Relaxed point defects in SnZnIn2O6 (Ibca)

Each is one defect in a periodic cell, named by the atoms that it adds and removes. Nearby atoms may have rearranged, and its site needn't be the most stable one. Unless it was free, the lattice is the bulk crystal's, which may come from another functional.

One interstitial Sn atom (In16O48Sn9Zn8, charge +4), loosely relaxed in r2SCAN:
81
Lattice="0 -9.9573 0 0 0 9.9645 -9.9846 0 0" pbc="T T T"
In -7.497 -5.322 0.011
In -4.985 -7.466 0.336
In -0.015 -2.497 0.359
O -1.056 -8.378 1.101
O -3.433 -6.038 1.108
O -6.265 -1.75 1.111
O -6.51 -8.867 1.215
O -8.829 -6.605 1.196
O -8.444 -3.835 1.15
O -3.862 -3.284 1.195
O -1.595 -1.141 1.193
O -3.693 -8.673 1.647
O -6.128 -6.137 1.635
O -1.192 -3.862 1.624
O -8.838 -1.134 1.639
Sn -2.18 -7.146 2.204
Zn -5.634 -0.354 2.273
Zn -4.74 -4.827 2.365
Sn -7.471 -7.481 2.473
Zn -9.587 -4.952 2.461
Sn -7.578 -2.557 2.505
Sn -2.464 -2.486 2.49
Zn -0.296 -0.016 2.483
O -8.772 -8.845 3.402
O -1.047 -6.014 3.386
O -6.181 -3.846 3.37
O -3.921 -0.909 3.354
Sn -3.874 -8.827 3.674
O -1.723 -8.781 3.721
O -3.715 -6.757 3.773
O -3.444 -3.772 3.804
O -8.892 -3.451 3.798
O -6.627 -1.199 3.805
O -5.917 -8.385 3.879
O -8.284 -6.223 3.872
O -1.165 -1.594 3.851
In -9.919 -7.446 4.646
In -5.014 -2.477 4.653
In -7.48 -9.654 5.037
In -2.499 -5.3 4.968
In -7.499 -4.618 4.991
In -2.198 -0.425 5.261
In -9.953 -2.565 5.378
In -5.175 -7.245 5.582
O -3.512 -8.795 5.818
O -1.187 -6.605 6.119
O -1.597 -3.821 6.133
O -3.775 -1.591 6.143
O -8.395 -1.215 6.133
O -8.848 -8.393 6.195
O -6.133 -3.367 6.18
O -6.693 -6.061 6.277
O -6.185 -8.804 6.646
O -3.827 -6.056 6.616
O -8.811 -3.891 6.617
O -1.063 -1.223 6.758
Sn -7.545 -7.48 7.536
Sn -2.494 -7.426 7.47
Zn -0.321 -4.966 7.488
Zn -5.386 -4.914 7.541
Sn -2.511 -2.555 7.498
Sn -7.508 -2.508 7.488
Zn -4.726 -0.052 7.475
Zn -9.597 -0.023 7.513
O -1.194 -8.836 8.25
O -6.187 -1.117 8.342
O -8.835 -6.082 8.355
O -3.844 -3.88 8.352
O -3.847 -8.397 8.715
O -8.426 -8.789 8.849
O -6.158 -6.6 8.809
O -1.613 -6.163 8.825
O -6.595 -3.81 8.821
O -1.133 -3.403 8.772
O -8.859 -1.608 8.783
O -3.416 -1.194 8.786
In -9.967 -7.446 9.535
In -5.009 -2.492 9.556
In -2.435 -9.655 9.874
In -2.496 -4.567 9.928
In -7.544 -0.367 9.945

One interstitial Sn atom (In16O48Sn9Zn8, charge +2), loosely relaxed in r2SCAN:
81
Lattice="0 -9.9573 0 0 0 9.9645 -9.9846 0 0" pbc="T T T"
In -0.024 -2.49 0.327
In -4.987 -7.456 0.397
O -6.342 -1.838 1.015
O -8.472 -3.845 1.135
O -3.877 -3.394 1.112
O -6.504 -8.897 1.227
O -1.068 -8.362 1.168
O -8.813 -6.586 1.19
O -3.403 -6.087 1.173
O -1.582 -1.179 1.158
O -6.148 -6.123 1.634
O -1.189 -3.874 1.59
O -8.856 -1.125 1.617
O -3.709 -8.724 1.701
Zn -5.616 -0.485 2.123
Sn -2.255 -7.25 2.364
Zn -4.721 -4.88 2.399
Sn -7.509 -7.458 2.5
Zn -9.636 -4.961 2.481
Sn -7.615 -2.559 2.493
Sn -2.493 -2.543 2.452
Zn -0.327 -0.008 2.506
O -4.009 -1.283 2.995
O -6.218 -3.856 3.34
O -8.806 -8.834 3.386
O -1.096 -5.997 3.411
Sn -4.16 -9.037 3.669
O -6.634 -1.168 3.743
O -1.586 -8.736 3.8
O -8.392 -6.15 3.848
O -3.45 -3.882 3.776
O -8.916 -3.417 3.794
O -1.245 -1.577 3.842
O -6.18 -8.153 3.923
O -3.736 -6.812 3.852
In -4.985 -2.494 4.568
In -9.946 -7.439 4.666
In -7.479 -9.605 4.993
In -2.497 -5.317 5.006
In -7.501 -4.624 4.982
In -2.248 -0.275 5.244
In -9.981 -2.504 5.344
In -5.045 -7.301 5.619
O -1.577 -3.788 6.109
O -6.124 -3.338 6.124
O -3.759 -1.587 6.062
O -8.382 -1.177 6.1
O -8.826 -8.364 6.205
O -1.128 -6.547 6.193
O -6.624 -6.068 6.243
O -3.338 -8.74 6.31
O -8.803 -3.849 6.589
O -6.155 -8.804 6.654
O -3.786 -6.02 6.671
O -1.075 -1.154 6.708
Sn -7.482 -2.476 7.44
Zn -9.595 -9.945 7.497
Zn -4.65 -9.931 7.517
Sn -7.506 -7.452 7.524
Zn -0.287 -4.96 7.47
Zn -5.347 -4.907 7.487
Sn -2.494 -2.517 7.451
Sn -2.444 -7.423 7.557
O -3.816 -3.855 8.297
O -6.157 -1.103 8.318
O -1.122 -8.834 8.36
O -8.81 -6.075 8.361
O -1.14 -3.397 8.746
O -8.851 -1.6 8.745
O -8.382 -8.76 8.847
O -6.131 -6.59 8.817
O -6.586 -3.813 8.756
O -3.399 -1.174 8.766
O -3.796 -8.346 8.893
O -1.553 -6.147 8.869
In -4.987 -2.511 9.507
In -9.941 -7.452 9.592
In -2.423 -9.649 9.931
In -2.507 -4.607 9.92
In -7.551 -0.36 9.918
In -7.474 -5.304 9.963

One interstitial Sn atom (In16O48Sn9Zn8, charge +3, atomic moments summing to 0.8 μB), loosely relaxed in r2SCAN:
81
Lattice="0 -9.9573 0 0 0 9.9645 -9.9846 0 0" pbc="T T T"
In -7.492 -5.315 0.002
In -0.016 -2.497 0.349
In -4.987 -7.465 0.35
O -1.047 -8.379 1.123
O -3.439 -6.038 1.126
O -8.451 -3.839 1.146
O -6.279 -1.769 1.084
O -6.511 -8.874 1.211
O -8.826 -6.604 1.19
O -3.861 -3.302 1.168
O -1.586 -1.153 1.186
O -6.14 -6.131 1.631
O -1.191 -3.867 1.62
O -8.841 -1.132 1.633
O -3.687 -8.688 1.651
Sn -2.202 -7.166 2.228
Zn -5.627 -0.372 2.243
Zn -4.743 -4.827 2.358
Sn -7.483 -7.476 2.485
Zn -9.593 -4.958 2.466
Sn -7.581 -2.554 2.494
Sn -2.473 -2.497 2.488
Zn -0.306 -0.022 2.488
O -3.931 -1.034 3.244
O -8.801 -8.844 3.397
O -1.06 -6.014 3.389
O -6.193 -3.848 3.361
Sn -3.918 -8.904 3.677
O -1.714 -8.777 3.757
O -3.717 -6.801 3.802
O -3.451 -3.821 3.785
O -8.893 -3.44 3.796
O -6.627 -1.19 3.788
O -6.01 -8.327 3.879
O -8.316 -6.203 3.864
O -1.178 -1.586 3.864
In -5 -2.483 4.63
In -9.929 -7.443 4.656
In -7.481 -9.639 5.024
In -2.502 -5.306 4.98
In -7.499 -4.621 4.99
In -2.171 -0.38 5.299
In -9.955 -2.555 5.377
In -5.157 -7.243 5.57
O -3.449 -8.759 5.99
O -1.172 -6.585 6.143
O -1.594 -3.814 6.123
O -3.758 -1.579 6.115
O -8.388 -1.203 6.126
O -8.846 -8.389 6.199
O -6.127 -3.357 6.163
O -6.681 -6.06 6.27
O -6.181 -8.792 6.641
O -3.83 -6.037 6.622
O -8.807 -3.883 6.611
O -1.049 -1.219 6.77
Sn -7.539 -7.467 7.531
Sn -2.498 -7.43 7.483
Zn -0.321 -4.97 7.478
Zn -5.374 -4.918 7.531
Sn -2.506 -2.552 7.485
Sn -7.5 -2.503 7.474
Zn -9.591 -0.013 7.523
Zn -4.708 -0.009 7.481
O -1.18 -8.836 8.28
O -3.84 -3.871 8.336
O -6.178 -1.11 8.328
O -8.834 -6.077 8.356
O -8.413 -8.784 8.847
O -3.838 -8.387 8.767
O -6.151 -6.598 8.81
O -1.612 -6.164 8.84
O -6.591 -3.809 8.804
O -1.134 -3.406 8.767
O -8.848 -1.613 8.777
O -3.412 -1.186 8.77
In -9.965 -7.446 9.539
In -5.002 -2.49 9.538
In -2.438 -9.655 9.892
In -2.501 -4.572 9.922
In -7.542 -0.37 9.936

One interstitial In atom (In17O48Sn8Zn8, charge +3), loosely relaxed in r2SCAN:
81
Lattice="0 -9.9573 0 0 0 9.9645 -9.9846 0 0" pbc="T T T"
In -7.487 -5.322 0.016
In -4.981 -7.472 0.347
In -0.015 -2.496 0.359
O -1.062 -8.373 1.123
O -3.42 -6.068 1.125
O -6.267 -1.766 1.086
O -6.51 -8.878 1.217
O -8.816 -6.608 1.193
O -8.441 -3.835 1.154
O -3.861 -3.317 1.181
O -1.587 -1.151 1.182
O -3.712 -8.726 1.606
O -6.131 -6.139 1.64
O -1.186 -3.859 1.623
O -8.835 -1.132 1.633
Zn -5.561 -0.379 2.209
Sn -2.239 -7.221 2.276
Zn -4.715 -4.883 2.414
Sn -7.471 -7.484 2.491
Zn -9.599 -4.964 2.469
Sn -7.57 -2.547 2.503
Sn -2.478 -2.487 2.486
Zn -0.308 -0.011 2.486
O -3.908 -1.033 3.295
O -8.793 -8.846 3.391
O -1.071 -6.025 3.377
O -6.184 -3.85 3.368
In -3.979 -8.888 3.7
O -1.678 -8.772 3.757
O -3.752 -6.717 3.798
O -3.437 -3.796 3.799
O -8.885 -3.431 3.798
O -1.164 -1.595 3.847
O -6.599 -1.172 3.775
O -6.052 -8.302 3.91
O -8.327 -6.198 3.86
In -9.943 -7.457 4.638
In -4.999 -2.482 4.632
In -7.481 -9.636 5.017
In -2.497 -5.306 4.969
In -7.504 -4.617 4.989
In -2.206 -0.386 5.232
In -9.955 -2.55 5.373
In -5.149 -7.231 5.567
O -3.47 -8.772 5.957
O -1.173 -6.59 6.132
O -1.593 -3.811 6.128
O -3.765 -1.581 6.124
O -8.383 -1.204 6.12
O -8.848 -8.385 6.193
O -6.128 -3.358 6.166
O -6.684 -6.052 6.275
O -6.179 -8.788 6.643
O -3.821 -6.039 6.633
O -8.811 -3.878 6.616
O -1.064 -1.202 6.739
Sn -7.541 -7.471 7.532
Sn -2.496 -7.448 7.459
Zn -0.326 -4.97 7.483
Zn -5.37 -4.917 7.536
Sn -7.496 -2.498 7.476
Sn -2.503 -2.54 7.49
Zn -9.598 -0.009 7.511
Zn -4.708 -0.006 7.476
O -1.181 -8.837 8.276
O -3.831 -3.874 8.342
O -6.174 -1.11 8.335
O -8.833 -6.078 8.36
O -3.845 -8.386 8.733
O -8.42 -8.78 8.849
O -6.153 -6.599 8.814
O -1.612 -6.163 8.812
O -6.591 -3.811 8.807
O -1.135 -3.4 8.773
O -8.853 -1.607 8.775
O -3.409 -1.186 8.782
In -4.995 -2.5 9.542
In -9.976 -7.441 9.552
In -2.446 -9.645 9.896
In -2.493 -4.589 9.936
In -7.542 -0.362 9.941

One interstitial In atom (In17O48Sn8Zn8, charge +1), loosely relaxed in r2SCAN:
81
Lattice="0 -9.9573 0 0 0 9.9645 -9.9846 0 0" pbc="T T T"
In -7.481 -5.313 0.015
In -0.015 -2.494 0.346
In -4.99 -7.48 0.364
O -1.06 -8.381 1.148
O -3.424 -6.088 1.125
O -8.449 -3.831 1.147
O -6.278 -1.779 1.061
O -6.528 -8.877 1.21
O -8.83 -6.586 1.194
O -3.864 -3.354 1.154
O -1.577 -1.171 1.167
O -3.73 -8.752 1.628
O -6.148 -6.126 1.63
O -1.183 -3.872 1.604
O -8.838 -1.127 1.618
Zn -5.532 -0.401 2.156
Sn -2.265 -7.245 2.314
Zn -4.711 -4.907 2.423
Sn -7.5 -7.472 2.494
Zn -9.626 -4.964 2.481
Sn -7.575 -2.541 2.498
Sn -2.48 -2.511 2.476
Zn -0.318 -0.01 2.493
O -3.913 -1.139 3.2
O -8.817 -8.848 3.391
O -1.092 -6.014 3.39
O -6.194 -3.856 3.358
In -4.059 -8.952 3.728
O -1.666 -8.747 3.782
O -3.773 -6.714 3.804
O -3.44 -3.832 3.79
O -8.889 -3.427 3.793
O -1.162 -1.586 3.84
O -6.599 -1.163 3.751
O -6.139 -8.226 3.915
O -8.373 -6.174 3.86
In -9.961 -7.457 4.648
In -4.985 -2.484 4.606
In -7.475 -9.62 5.002
In -2.504 -5.312 4.981
In -7.499 -4.62 4.98
In -2.203 -0.351 5.235
In -9.954 -2.535 5.361
In -5.129 -7.234 5.567
O -3.414 -8.745 6.08
O -1.582 -3.8 6.115
O -3.753 -1.581 6.108
O -8.371 -1.195 6.109
O -8.845 -8.378 6.202
O -1.151 -6.558 6.164
O -6.117 -3.352 6.15
O -6.672 -6.047 6.277
O -3.816 -6.026 6.646
O -8.803 -3.868 6.608
O -6.171 -8.784 6.653
O -1.056 -1.19 6.732
Zn -9.599 -9.953 7.507
Zn -4.673 -9.945 7.477
Sn -7.532 -7.464 7.533
Sn -2.486 -7.45 7.488
Zn -0.318 -4.975 7.471
Zn -5.349 -4.918 7.529
Sn -7.479 -2.489 7.459
Sn -2.492 -2.535 7.476
O -1.161 -8.843 8.318
O -3.818 -3.869 8.332
O -6.158 -1.105 8.322
O -8.83 -6.074 8.369
O -3.841 -8.386 8.78
O -6.15 -6.593 8.817
O -1.595 -6.166 8.833
O -6.583 -3.809 8.791
O -1.128 -3.411 8.762
O -8.844 -1.607 8.761
O -3.394 -1.19 8.778
O -8.414 -8.772 8.851
In -4.981 -2.5 9.532
In -9.973 -7.446 9.574
In -2.45 -9.645 9.922
In -2.498 -4.606 9.933
In -7.539 -0.359 9.931

One interstitial In atom (In17O48Sn8Zn8, charge +2, atomic moments summing to 0.8 μB), loosely relaxed in r2SCAN:
81
Lattice="0 -9.9573 0 0 0 9.9645 -9.9846 0 0" pbc="T T T"
In -7.482 -5.318 0.013
In -4.983 -7.48 0.353
In -0.013 -2.496 0.354
O -1.051 -8.38 1.128
O -3.427 -6.071 1.123
O -6.269 -1.77 1.078
O -6.52 -8.878 1.215
O -8.821 -6.602 1.192
O -8.446 -3.837 1.152
O -3.86 -3.333 1.171
O -1.583 -1.16 1.176
O -3.713 -8.738 1.606
O -6.141 -6.135 1.632
O -1.187 -3.867 1.615
O -8.837 -1.13 1.629
Zn -5.552 -0.376 2.202
Sn -2.249 -7.233 2.277
Zn -4.717 -4.896 2.418
Sn -7.481 -7.476 2.499
Zn -9.609 -4.965 2.473
Sn -7.569 -2.545 2.495
Sn -2.481 -2.497 2.486
Zn -0.315 -0.013 2.489
O -3.905 -1.076 3.264
O -8.805 -8.849 3.387
O -1.081 -6.024 3.378
O -6.19 -3.853 3.366
In -4.003 -8.907 3.699
O -1.673 -8.765 3.771
O -3.763 -6.716 3.802
O -3.44 -3.815 3.795
O -8.884 -3.427 3.798
O -1.157 -1.597 3.845
O -6.599 -1.169 3.767
O -6.089 -8.268 3.911
O -8.347 -6.188 3.86
In -9.949 -7.46 4.641
In -4.992 -2.483 4.622
In -7.476 -9.623 5.011
In -2.499 -5.308 4.976
In -7.504 -4.622 4.989
In -2.194 -0.386 5.24
In -9.955 -2.542 5.374
In -5.15 -7.22 5.566
O -3.45 -8.756 5.994
O -1.165 -6.581 6.142
O -1.589 -3.808 6.124
O -3.764 -1.575 6.122
O -8.375 -1.197 6.118
O -8.845 -8.383 6.197
O -6.126 -3.352 6.16
O -6.682 -6.046 6.281
O -6.175 -8.784 6.646
O -3.821 -6.031 6.637
O -8.81 -3.873 6.615
O -1.059 -1.2 6.744
Sn -7.536 -7.464 7.531
Sn -2.495 -7.445 7.47
Zn -0.324 -4.974 7.478
Zn -5.364 -4.918 7.533
Sn -7.492 -2.496 7.473
Sn -2.497 -2.539 7.484
Zn -9.597 -0.005 7.51
Zn -4.698 0 7.474
O -1.172 -8.837 8.291
O -3.83 -3.868 8.335
O -6.168 -1.109 8.331
O -8.831 -6.074 8.364
O -3.845 -8.387 8.744
O -8.412 -8.78 8.848
O -6.149 -6.599 8.816
O -1.605 -6.162 8.82
O -6.588 -3.81 8.803
O -1.133 -3.404 8.771
O -8.848 -1.609 8.772
O -3.405 -1.188 8.78
In -4.991 -2.5 9.542
In -9.97 -7.442 9.552
In -2.451 -9.642 9.906
In -2.498 -4.594 9.931
In -7.538 -0.366 9.939

O in place of one Zn atom (In16O49Sn8Zn7, charge -2), loosely relaxed in r2SCAN:
80
Lattice="0 -9.9573 0 0 0 9.9645 -9.9846 0 0" pbc="T T T"
In -2.517 -9.617 0.036
In -7.467 -0.343 0.035
In -5.008 -7.529 0.421
In -9.959 -2.503 0.35
O -6.73 -8.641 1.008
O -6.32 -1.8 1.031
O -8.434 -3.837 1.148
O -3.84 -3.451 1.144
O -1.546 -1.204 1.115
O -1.077 -8.376 1.188
O -8.865 -6.54 1.164
O -3.401 -6.142 1.152
O -3.73 -8.773 1.571
O -6.164 -6.062 1.603
O -1.166 -3.886 1.593
O -8.853 -1.128 1.635
Sn -2.472 -2.53 2.432
Zn -0.327 -9.948 2.47
Sn -7.5 -7.459 2.463
Sn -2.495 -7.475 2.483
Zn -9.656 -4.987 2.482
Zn -4.677 -4.972 2.477
Sn -7.507 -2.509 2.479
O -4.107 -1.314 2.66
O -8.847 -8.826 3.326
O -1.188 -6.078 3.354
O -6.154 -3.884 3.357
O -1.555 -8.748 3.85
O -3.841 -6.525 3.792
O -8.428 -6.123 3.803
O -8.903 -3.417 3.777
O -1.23 -1.58 3.804
O -6.281 -8.165 3.886
O -3.401 -3.707 3.87
O -4.166 -0.436 3.874
O -6.824 -1.37 3.984
In -9.968 -7.441 4.6
In -5.035 -2.371 4.576
In -7.459 -9.602 4.907
In -2.502 -5.285 4.971
In -7.467 -4.63 4.955
In -2.432 -0.282 5.069
In -4.979 -7.469 5.319
In -9.963 -2.466 5.331
O -8.812 -8.329 6.129
O -1.547 -3.802 6.136
O -6.119 -3.364 6.148
O -3.389 -8.744 6.17
O -1.142 -6.556 6.163
O -6.566 -6.128 6.154
O -3.809 -1.63 6.205
O -8.431 -1.119 6.178
O -6.136 -8.844 6.587
O -3.814 -6.08 6.594
O -8.792 -3.842 6.582
O -1.146 -1.127 6.629
Sn -7.466 -2.464 7.45
Zn -9.634 -9.952 7.472
Zn -4.652 -9.955 7.475
Sn -7.459 -7.483 7.457
Sn -2.499 -7.448 7.488
Zn -5.328 -4.979 7.459
Zn -0.287 -4.982 7.453
Sn -2.482 -2.509 7.482
O -1.182 -8.843 8.34
O -8.797 -6.11 8.324
O -3.812 -3.878 8.33
O -6.133 -1.113 8.314
O -8.416 -8.823 8.742
O -3.858 -8.362 8.767
O -6.12 -6.593 8.779
O -1.559 -6.169 8.81
O -6.575 -3.826 8.753
O -1.126 -3.412 8.771
O -8.81 -1.617 8.789
O -3.386 -1.198 8.828
In -9.951 -7.497 9.583
In -4.992 -2.504 9.595
In -2.496 -4.67 9.943
In -7.468 -5.32 9.952

O in place of one Zn atom (In16O49Sn8Zn7, charge -1, atomic moments summing to 0.9 μB), loosely relaxed in r2SCAN:
80
Lattice="0 -9.9573 0 0 0 9.9645 -9.9846 0 0" pbc="T T T"
In -2.493 -9.625 0
In -7.473 -5.32 0.003
In -7.466 -0.345 0.044
In -9.959 -2.511 0.345
In -5.015 -7.529 0.426
O -6.707 -8.658 1.025
O -3.403 -6.152 1.146
O -3.831 -3.415 1.145
O -6.288 -1.778 1.061
O -1.587 -1.215 1.127
O -1.087 -8.383 1.177
O -8.859 -6.552 1.175
O -8.426 -3.829 1.166
O -3.721 -8.808 1.608
O -6.159 -6.073 1.611
O -1.153 -3.914 1.575
O -8.862 -1.133 1.642
Sn -2.434 -2.579 2.435
Zn -0.311 -9.928 2.465
Sn -7.492 -7.474 2.47
Sn -2.465 -7.457 2.476
Zn -9.639 -4.996 2.477
Zn -4.679 -4.996 2.479
Sn -7.498 -2.494 2.497
O -4.125 -1.351 2.887
O -8.828 -8.839 3.341
O -1.176 -6.076 3.359
O -6.183 -3.921 3.369
O -4.035 -0.122 3.529
O -1.523 -8.742 3.84
O -3.824 -6.565 3.797
O -8.435 -6.128 3.799
O -3.418 -3.77 3.815
O -8.893 -3.391 3.793
O -1.266 -1.589 3.811
O -6.278 -8.173 3.903
O -6.713 -1.348 3.98
In -9.948 -7.441 4.615
In -5.068 -2.524 4.609
In -7.451 -9.618 4.926
In -2.497 -5.311 4.974
In -7.513 -4.655 4.98
In -2.388 -0.236 5.075
In -4.998 -7.448 5.337
In -9.977 -2.468 5.338
O -3.8 -1.595 6.027
O -8.815 -8.351 6.146
O -1.578 -3.794 6.112
O -3.403 -8.749 6.179
O -1.144 -6.563 6.167
O -6.586 -6.137 6.165
O -6.146 -3.404 6.182
O -8.426 -1.144 6.167
O -6.139 -8.838 6.606
O -3.819 -6.081 6.602
O -8.824 -3.848 6.596
O -1.151 -1.117 6.626
Sn -2.508 -2.496 7.433
Zn -9.624 -9.948 7.475
Zn -4.675 -9.924 7.49
Sn -7.469 -7.484 7.476
Sn -2.5 -7.445 7.496
Zn -5.344 -4.99 7.475
Zn -0.306 -4.982 7.465
Sn -7.49 -2.478 7.47
O -1.177 -8.838 8.334
O -8.802 -6.106 8.334
O -3.83 -3.849 8.304
O -6.146 -1.118 8.308
O -3.41 -1.169 8.749
O -8.414 -8.821 8.763
O -3.846 -8.353 8.801
O -6.116 -6.585 8.783
O -1.561 -6.157 8.808
O -6.586 -3.824 8.774
O -1.16 -3.383 8.759
O -8.823 -1.606 8.794
In -9.95 -7.489 9.586
In -5.005 -2.498 9.584
In -2.514 -4.661 9.922

O in place of one Zn atom (In16O49Sn8Zn7, charge +1, atomic moments summing to 0.9 μB), loosely relaxed in r2SCAN:
80
Lattice="0 -9.9573 0 0 0 9.9645 -9.9846 0 0" pbc="T T T"
In -7.465 -0.331 0.048
In -5.065 -7.47 0.338
In -9.948 -2.529 0.331
O -6.617 -8.679 1.063
O -3.427 -6.28 1.141
O -6.244 -1.753 1.095
O -1.585 -1.226 1.115
O -1.233 -8.383 1.174
O -8.881 -6.573 1.184
O -8.42 -3.818 1.171
O -3.842 -3.428 1.179
O -6.18 -6.06 1.593
O -1.162 -3.93 1.576
O -8.845 -1.122 1.639
O -3.769 -9.073 1.755
Sn -2.422 -2.571 2.435
Sn -7.5 -7.471 2.465
Sn -2.424 -7.39 2.538
Zn -9.633 -4.978 2.49
Zn -4.724 -4.98 2.487
Sn -7.501 -2.489 2.51
O -4.586 -0.014 2.477
Zn -0.334 -0.003 2.488
O -3.766 -0.895 3.215
O -8.849 -8.837 3.335
O -1.165 -6.034 3.4
O -6.181 -3.901 3.382
O -3.843 -6.534 3.792
O -8.424 -6.141 3.804
O -3.426 -3.683 3.83
O -8.882 -3.387 3.79
O -1.229 -1.578 3.798
O -1.587 -8.739 3.854
O -6.249 -8.204 3.884
O -6.616 -1.283 3.912
In -9.948 -7.434 4.643
In -5.063 -2.496 4.636
In -7.462 -9.628 4.928
In -2.52 -5.279 4.998
In -7.512 -4.65 4.987
In -2.408 -0.267 5.09
In -9.98 -2.478 5.339
In -5.017 -7.432 5.362
O -1.585 -3.793 6.117
O -3.819 -1.579 6.06
O -8.415 -1.163 6.136
O -3.434 -8.763 6.193
O -8.827 -8.371 6.152
O -1.165 -6.565 6.172
O -6.602 -6.146 6.155
O -6.147 -3.401 6.189
O -6.154 -8.846 6.612
O -3.836 -6.082 6.609
O -8.832 -3.855 6.597
O -1.16 -1.124 6.628
Sn -2.512 -2.518 7.44
Sn -7.501 -7.481 7.472
Sn -2.513 -7.444 7.493
Zn -5.358 -4.98 7.471
Zn -0.326 -4.98 7.469
Sn -7.501 -2.481 7.468
Zn -9.612 0 7.471
Zn -4.714 0.001 7.471
O -1.162 -8.837 8.31
O -8.834 -6.104 8.34
O -3.837 -3.878 8.325
O -6.154 -1.117 8.329
O -6.145 -6.561 8.749
O -3.435 -1.199 8.741
O -8.418 -8.797 8.804
O -1.586 -6.17 8.818
O -6.602 -3.815 8.784
O -1.168 -3.397 8.766
O -8.828 -1.589 8.788
O -3.82 -8.383 8.874
In -9.98 -7.481 9.6
In -5.018 -2.529 9.576
In -2.41 -9.698 9.847
In -2.519 -4.684 9.939
In -7.512 -5.311 9.951

O in place of one Sn atom (In16O49Sn7Zn8, charge -2), loosely relaxed in r2SCAN:
80
Lattice="0 -9.9573 0 0 0 9.9645 -9.9846 0 0" pbc="T T T"
In -2.496 -9.573 0.014
In -7.405 -5.263 0.035
In -7.428 -0.324 0.002
In -9.981 -2.44 0.326
In -5.018 -7.41 0.407
O -6.314 -8.908 0.974
O -3.232 -6.158 1.116
O -8.459 -3.776 1.124
O -3.806 -3.335 1.122
O -1.036 -8.361 1.239
O -6.162 -1.725 1.158
O -1.572 -1.138 1.154
O -5.865 -5.724 1.272
O -8.86 -6.401 1.358
O -3.713 -8.797 1.613
O -1.196 -3.798 1.587
O -8.8 -1.122 1.587
Zn -5.329 -9.819 2.451
Sn -2.478 -7.421 2.488
O -8.091 -7.034 2.475
Zn -4.64 -4.933 2.484
Zn -9.792 -4.845 2.512
Sn -7.508 -2.519 2.463
Sn -2.536 -2.452 2.461
Zn -0.308 -0.055 2.483
O -3.877 -1.115 3.307
O -1.149 -6.074 3.405
O -6.213 -3.915 3.368
O -8.476 -6.301 3.669
O -9.158 -9.303 3.821
O -3.865 -6.508 3.773
O -3.43 -3.783 3.795
O -8.899 -3.474 3.791
O -1.218 -1.64 3.81
O -5.911 -8.66 3.922
O -1.782 -8.706 3.881
O -6.681 -1.319 3.864
In -0.051 -7.615 4.627
In -5.034 -2.476 4.576
In -7.458 -9.597 4.943
In -7.472 -4.668 4.931
In -2.505 -5.302 4.975
In -2.561 -0.337 4.958
In -4.991 -7.509 5.318
In -9.971 -2.438 5.339
O -6.647 -6.189 6.046
O -1.578 -3.789 6.124
O -6.127 -3.418 6.144
O -3.854 -1.618 6.128
O -3.403 -8.801 6.207
O -1.143 -6.574 6.158
O -8.391 -1.17 6.16
O -8.84 -8.289 6.27
O -3.837 -6.099 6.575
O -8.81 -3.878 6.57
O -1.171 -1.088 6.59
O -6.17 -8.819 6.7
Zn -5.332 -4.987 7.448
Sn -7.475 -2.479 7.441
Sn -2.497 -2.461 7.443
Zn -9.632 -9.913 7.465
Zn -4.67 -9.889 7.53
Sn -7.477 -7.455 7.514
Sn -2.493 -7.452 7.48
Zn -0.294 -4.979 7.471
O -3.812 -3.854 8.299
O -6.132 -1.138 8.304
O -1.163 -8.826 8.366
O -8.807 -6.057 8.487
O -6.106 -6.534 8.678
O -3.816 -8.291 8.813
O -1.541 -6.126 8.774
O -6.587 -3.778 8.752
O -1.141 -3.346 8.755
O -8.816 -1.567 8.761
O -3.39 -1.153 8.795
O -8.417 -8.745 8.878
In -9.968 -7.474 9.638
In -4.998 -2.5 9.562
In -2.49 -4.617 9.924

O in place of one Sn atom (In16O49Sn7Zn8, charge -4), loosely relaxed in r2SCAN:
80
Lattice="0 -9.9573 0 0 0 9.9645 -9.9846 0 0" pbc="T T T"
In -7.495 -5.338 0.048
In -7.453 -0.292 0.022
In -0.012 -2.446 0.29
In -5.037 -7.416 0.434
O -8.433 -3.711 1.05
O -6.307 -8.934 1.059
O -9.05 -6.296 1.1
O -3.215 -6.182 1.093
O -3.817 -3.376 1.083
O -1.604 -1.188 1.102
O -1.058 -8.419 1.225
O -6.181 -1.732 1.152
O -5.893 -5.727 1.292
O -3.704 -8.809 1.596
O -1.184 -3.843 1.555
O -8.832 -1.113 1.562
Zn -5.264 -9.878 2.418
Zn -9.719 -5.012 2.366
Sn -7.554 -2.549 2.446
Sn -2.511 -2.533 2.434
Sn -2.45 -7.439 2.464
Zn -4.679 -4.952 2.505
Zn -0.339 -0.059 2.453
O -3.883 -1.244 3.19
O -1.099 -6.108 3.399
O -6.239 -3.924 3.381
O -3.87 -6.535 3.735
O -8.96 -3.554 3.734
O -9.177 -9.367 3.815
O -3.444 -3.834 3.776
O -1.261 -1.617 3.779
O -6.811 -1.359 3.849
O -1.785 -8.708 3.874
O -7.091 -7.401 3.998
O -8.247 -6.438 4.06
O -5.281 -9.257 4.255
In -5.096 -2.447 4.53
In -9.983 -7.635 4.618
In -7.388 -9.516 4.86
In -2.745 -0.281 4.86
In -2.498 -5.329 4.956
In -7.516 -4.659 4.99
In -5.099 -7.446 5.253
In -9.965 -2.37 5.276
O -1.152 -6.593 6.121
O -1.589 -3.782 6.08
O -6.165 -3.329 6.126
O -3.876 -1.633 6.072
O -8.377 -1.12 6.134
O -6.552 -6.038 6.236
O -3.399 -8.801 6.25
O -8.864 -8.332 6.288
O -3.83 -6.097 6.544
O -1.197 -1.072 6.549
O -8.853 -3.793 6.552
O -6.198 -8.754 6.701
Zn -9.638 -9.889 7.417
Zn -0.324 -4.977 7.394
Sn -7.498 -2.441 7.434
Sn -2.504 -2.442 7.39
Zn -4.705 -9.842 7.492
Sn -2.506 -7.453 7.455
Sn -7.508 -7.424 7.498
Zn -5.347 -4.986 7.479
O -8.833 -6.04 8.281
O -3.833 -3.839 8.262
O -6.147 -1.103 8.313
O -1.157 -8.804 8.366
O -1.58 -6.107 8.719
O -6.623 -3.787 8.745
O -1.169 -3.332 8.72
O -8.838 -1.532 8.745
O -3.827 -8.277 8.825
O -6.152 -6.579 8.761
O -3.416 -1.148 8.752
O -8.407 -8.715 8.898
In -5.028 -2.508 9.545
In -9.978 -7.411 9.629
In -2.494 -9.583 9.944
In -2.496 -4.624 9.889
